Relaxed surfaces of SrBa2Al6Si2O16 (C2)

Miller indices refer to the conventional cell with roughly a = 18.0 Å, b = 8.9 Å, c = 5.1 Å, beta = 106.2°. A slab's termination, or an adsorbate's site, needn't be the most stable one. Unless it was free, the lattice is the bulk crystal's, which may come from another functional.

A (100) slab (12 Al, 4 Ba, 32 O, 4 Si and 2 Sr atoms), relaxed in r2SCAN with the first 27 atoms held:
54
Lattice="5.1096 0 0 0 8.9041 0 0 0 31.8661" pbc="T T F"
O 0.091 3.007 12.475
Sr 2.646 4.416 12.475
O 2.646 8.39 12.475
O 3.573 6.472 14.014
Si 2.656 7.839 14.002
Al 0.081 3.113 14.184
O 0.789 4.718 14.464
O 3.482 3.111 14.6
O 1.177 7.506 14.572
Al 0.015 6.227 14.838
O 3.269 0.11 14.941
O 0.982 1.972 15.144
Al 2.692 1.732 15.32
O 4.731 6.27 16.546
Ba 2.465 4.616 16.719
Ba 0.181 0.164 16.878
O 3.024 1.818 17.05
Al 5.063 6.184 18.276
O 1.664 6.424 18.453
O 4.486 4.562 18.656
Al 2.63 1.775 18.758
O 1.469 3.054 19.025
O 4.273 7.563 18.997
O 1.856 0.266 19.132
Al 2.565 7.565 19.412
O 4.183 2.02 19.582
Si 5.099 3.387 19.594
O 2.184 1.899 7.911
Ba 0.203 0.172 8.159
O 0.593 6.306 8.338
Ba 2.638 4.676 8.393
Al 2.631 1.748 9.581
O 4.355 1.919 9.817
O 2.039 0.123 10.026
Al 0.171 6.228 10.029
O 1.856 3.126 10.393
O 4.516 4.696 10.413
O 4.115 7.493 10.374
Al 0.122 3.096 10.762
O 1.722 6.461 10.914
Si 2.64 7.833 10.95
O 0.064 3.976 21.104
O 2.644 7.393 21.122
Sr 4.933 8.828 21.153
Si 4.976 3.448 22.628
O 0.722 2.05 22.742
Al 2.388 7.529 22.834
O 3.423 3.125 22.888
O 3.003 0.282 22.999
Al 2.387 1.823 23.017
O 0.657 7.46 23.063
O 0.374 4.576 23.645
Al 4.851 6.162 23.649
O 3.226 6.453 23.878

A (100) slab (12 Al, 4 Ba, 32 O, 4 Si and 2 Sr atoms), relaxed in r2SCAN with the first 30 atoms held:
54
Lattice="5.1096 0 0 0 8.9041 0 0 0 32.9334" pbc="T T F"
O 0 3.937 12.144
O 2.555 7.459 12.144
Sr 0 8.868 12.144
O 0.927 2.02 13.683
Si 0.011 3.387 13.671
Al 2.545 7.565 13.853
O 3.253 0.266 14.133
O 3.641 3.054 14.24
O 0.836 7.563 14.268
Al 2.479 1.775 14.507
O 0.624 4.562 14.609
O 3.446 6.424 14.812
Al 0.047 6.184 14.988
O 2.086 1.818 16.215
Ba 4.929 0.164 16.387
Ba 2.645 4.616 16.546
O 0.378 6.27 16.719
Al 2.417 1.732 17.945
O 4.128 1.972 18.121
O 1.84 0.11 18.324
Al 5.094 6.227 18.427
O 1.628 3.111 18.665
O 3.933 7.506 18.693
O 4.32 4.718 18.801
Al 5.029 3.113 19.08
O 1.537 6.472 19.251
Si 2.453 7.839 19.263
O 5.019 3.007 20.79
Sr 2.464 4.416 20.79
O 2.464 8.39 20.79
O 2.888 1.35 8.102
Ba 0.148 0.646 8.156
O 1.565 6.564 9.43
Al 2.562 1.772 9.744
O 4.412 4.602 9.746
Al 5.07 6.156 9.68
O 4.175 7.601 9.898
O 1.349 2.992 9.987
O 1.725 0.334 10.363
Al 2.486 7.647 10.424
O 4.103 2.03 10.599
Si 5.041 3.378 10.612
O 3.471 6.482 22.334
Si 2.533 7.83 22.321
Al 5.088 3.195 22.51
O 0.739 4.786 22.57
O 1.115 7.444 22.946
O 3.399 3.149 23.035
O 3.161 0.15 23.187
Al 5.012 6.224 23.189
Al 2.503 1.704 23.253
O 0.9 2.112 23.504
Ba 2.316 5.098 24.777
O 4.686 5.802 24.831

A (11-1) slab (18 Al, 6 Ba, 48 O, 6 Si and 3 Sr atoms), relaxed in r2SCAN with the first 27 atoms held:
81
Lattice="10.0324 0 0 -4.8261 8.8479 0 0 0 28.1903" pbc="T T F"
Ba -0.031 8.708 12.332
Sr 1.271 2.239 12.35
O 3.887 2.497 12.445
O 8.837 1.086 12.555
Ba 7.602 4.321 12.568
O 0.464 6.134 12.553
O -3.48 7.085 12.634
Al 3.947 3.445 13.925
O 2.524 4.395 13.865
Al 1.006 5.187 13.911
Si 8.466 0.458 14.031
O -0.121 3.826 14.093
O 5.502 4.199 14.147
Si -3.755 7.767 14.077
O 2.159 8.641 14.075
O 1.913 0.328 14.191
O 4.714 8.126 14.328
O 8.486 1.635 15.143
O -0.357 8.544 15.119
O -3.318 6.68 15.202
O 3.65 2.414 15.34
Al 3.113 0.765 15.423
O 1.069 6.14 15.388
Al 1.254 7.874 15.379
Al -0.923 3.227 15.511
Al 6.18 5.03 15.512
O 7.715 4.231 15.859
Ba -1.699 6.264 8.015
Ba 6.623 2.522 8.243
O -1.176 3.765 8.193
O 5.782 5.054 8.216
O 2.691 8.194 8.247
O -2.402 8.675 8.241
Sr 5.143 8.828 8.389
O 1.246 2.125 9.276
Al 2.672 1.101 9.4
Al -0.253 2.995 9.439
O 3.484 5.993 9.529
Si 2.375 7.236 9.49
O 4.222 1.933 9.637
Si 5.067 5.583 9.558
O 0.905 6.491 9.593
O 8.702 1.603 9.794
O 5.803 7.015 9.944
O 5.327 4.457 10.737
O -1.6 6.346 10.75
O -0.084 3.951 10.932
Al 0.053 5.697 10.903
O 2.422 8.167 10.873
O 2.375 0.292 11.023
Al 4.859 2.788 11.01
Al -2.931 7.466 11.013
Al 7.804 0.953 11.106
O 6.423 2.015 11.413
Ba 6.091 2.062 16.366
Sr 2.502 4.42 16.658
Ba -1.231 6.578 16.817
O 5.241 4.606 16.934
O 0.062 3.267 16.993
O 1.63 8.352 17.05
O 2.654 0.364 17.073
O 3.517 6.337 17.851
O 8.205 1.993 18.405
Si -0.303 2.535 18.415
Al 5.021 5.653 18.371
Al 2.168 7.255 18.359
Si 2.254 1.004 18.503
O 0.661 1.255 18.627
O 0.865 6.056 18.594
O 2.963 2.48 18.652
O -3.545 6.568 18.686
Al 7.094 0.992 19.241
O 5.618 1.811 19.225
Al 4.438 2.993 19.373
O -0.117 3.585 19.638
O 4.695 4.591 19.732
O 2.453 8.267 19.744
O -2.134 8.839 19.694
Al -0.07 5.271 19.76
Al -2.491 7.178 19.843
O -1.311 6.153 20.488

A (010) slab (18 Al, 6 Ba, 48 O, 6 Si and 3 Sr atoms), relaxed in r2SCAN with the first 27 atoms held:
81
Lattice="5.1096 0 0 0.1814 17.2924 0 0 0 27.6907" pbc="T T F"
Al 2.63 2.363 12.395
O 3.024 4.071 12.438
Al 2.692 5.801 12.352
Al 2.599 11.491 12.352
O 2.267 13.221 12.438
Al 2.661 14.929 12.395
O 4.183 1.539 12.64
O 0.982 5.978 12.592
O 4.31 11.315 12.592
O 1.108 15.753 12.64
O 0.091 8.646 13.627
O 1.469 2.097 13.674
O 3.482 6.522 13.731
Al 0.081 6.937 13.734
Al 5.21 10.356 13.734
O 1.809 10.771 13.731
O 3.823 15.196 13.674
Si 5.099 1.527 14.007
Si 0.192 15.766 14.007
O 0 0 14.558
Sr 2.646 8.646 15.036
O 4.486 2.465 15.182
Ba 2.465 4.403 15.236
Ba 2.826 12.89 15.236
O 0.805 14.827 15.182
O 0.789 6.657 15.339
O 4.502 10.635 15.339
O 1.776 2.47 7.937
O 3.515 14.822 7.937
O 4.859 4.591 7.991
O 0.432 12.701 7.991
Al 0.198 2.977 8.129
Al 5.093 14.315 8.129
O 3.391 7.126 8.253
O 1.901 10.166 8.253
Al 4.786 6.197 8.458
Al 0.505 11.095 8.458
Al 2.62 1.702 9.24
O 4.344 2.093 9.227
O 0.947 15.199 9.227
Al 2.671 15.59 9.24
O 2.555 0 9.283
O 0.991 6.771 9.331
O 4.3 10.522 9.331
Si 2.52 7.177 9.627
Si 2.771 10.115 9.627
O 2.646 8.646 10.293
Sr 0 0 10.661
O 3.198 6.101 10.653
O 2.094 11.192 10.653
O 1.905 2.074 10.826
O 3.386 15.218 10.826
Ba 0.16 4.094 11.202
Ba 5.131 13.198 11.202
Al 5.052 2.861 16.843
O 4.785 4.595 16.779
O 0.506 12.697 16.779
Al 0.239 14.432 16.843
O 1.653 2.578 16.892
Al 5.085 6.322 16.858
Al 0.206 10.97 16.858
O 3.638 14.714 16.892
O 3.526 7.156 16.955
O 1.765 10.137 16.955
O 1.155 6.623 18.09
O 4.136 10.67 18.09
O 2.555 0 18.224
O 4.174 2.181 18.153
O 1.117 15.111 18.153
Al 2.464 1.759 18.271
Al 2.828 15.533 18.271
Si 2.696 7.089 18.429
Si 2.595 10.203 18.429
O 2.646 8.646 18.962
Sr 0 0 19.226
O 3.332 5.981 19.382
O 1.959 11.312 19.382
O 1.53 2.177 19.673
Ba 0.506 4.464 19.668
Ba 4.785 12.829 19.668
O 3.761 15.116 19.673

A (10-1) slab (24 Al, 8 Ba, 64 O, 8 Si and 4 Sr atoms), relaxed in r2SCAN with the first 46 atoms held:
108
Lattice="8.9041 0 0 0 17.2934 0 0 0 26.357" pbc="T T F"
O 0.266 15.285 11.182
O 0.11 6.161 11.252
O 1.818 4.049 11.475
Al 1.732 5.776 11.824
Ba 4.616 12.865 11.765
Al 7.565 1.683 11.909
Al 1.775 2.337 11.85
Si 7.839 7.093 11.874
Sr 4.416 8.62 11.901
O 8.39 8.62 11.901
Si 7.839 10.147 11.928
Al 7.565 15.557 11.893
O 7.459 17.267 11.901
Ba 4.616 4.375 12.037
Al 1.732 11.464 11.978
Al 1.775 14.903 11.952
O 1.818 13.191 12.328
O 0.266 1.955 12.621
O 0.11 11.079 12.551
O 6.424 2.632 12.82
O 6.472 10.149 12.844
O 3.111 10.736 12.76
O 3.054 2.058 13.009
O 7.506 6.508 13.348
O 1.972 5.934 13.537
O 2.02 15.711 13.513
O 7.563 15.124 13.597
O 4.718 6.611 13.736
O 4.562 14.781 13.806
O 6.27 12.669 14.029
Ba 0.164 4.192 14.32
Al 3.113 6.884 14.448
Al 6.227 10.957 14.405
Al 6.184 14.396 14.379
Si 3.387 15.713 14.429
Si 3.387 1.473 14.483
Al 6.184 2.791 14.533
Al 6.227 6.229 14.507
O 3.007 8.593 14.456
Al 3.113 10.303 14.464
O 3.937 17.24 14.456
Sr 8.868 17.24 14.456
Ba 0.164 12.995 14.592
O 6.27 4.517 14.882
O 4.562 2.405 15.105
O 4.718 10.575 15.175
O 2.657 2.109 8.035
O 1.899 6.102 8.513
O 7.667 15.47 8.628
O 1.996 15.62 8.635
Ba 1.048 3.998 8.738
O 4.721 6.952 8.698
O 6.763 12.855 8.749
O 4.622 14.756 8.841
Ba 0.494 13.642 8.958
Al 6.321 14.576 9.216
Si 3.305 1.459 9.319
Al 3.061 7.024 9.32
O 3.962 17.264 9.304
Al 6.356 11.385 9.409
Si 3.424 15.705 9.382
Sr 0.166 17.151 9.426
O 6.354 4.581 9.487
Al 5.952 6.232 9.522
Al 6.155 2.897 9.636
Al 3.119 10.384 9.595
O 2.905 8.752 9.693
O 4.745 10.906 9.655
O 4.548 2.438 9.907
O 7.559 2.1 10.14
O 1.977 11.459 10.214
O 2.068 1.406 10.428
O 7.458 10.596 10.414
O 3.155 15.196 10.933
O 6.472 7.046 10.952
O 6.452 14.53 11.011
O 3.173 6.489 11.07
O 7.625 2.077 15.287
O 2 11.329 15.346
O 2.02 1.52 15.405
O 7.607 10.664 15.424
O 6.52 7.161 15.929
O 3.006 15.263 15.943
O 6.429 14.401 16.143
O 3.107 6.466 16.217
O 0.096 6.128 16.45
Al 1.703 5.669 16.721
O 0.293 14.954 16.702
O 7.357 17.107 16.664
Al 1.5 2.335 16.835
Al 7.571 15.476 16.762
O 1.902 3.985 16.87
Sr 4.618 8.709 16.931
Al 1.904 14.474 16.948
Al 7.513 1.542 17.037
Si 7.757 7.107 17.038
Si 7.876 10.155 16.975
O 8.414 8.595 17.053
Al 1.869 11.284 17.141
Ba 4.946 12.217 17.399
O 0.17 11.104 17.516
Ba 5.5 4.568 17.619
O 2.311 13.004 17.608
O 0.269 1.615 17.659
O 6.448 10.24 17.722
O 3.215 10.39 17.729
O 6.351 2.464 17.844
O 7.109 6.457 18.322
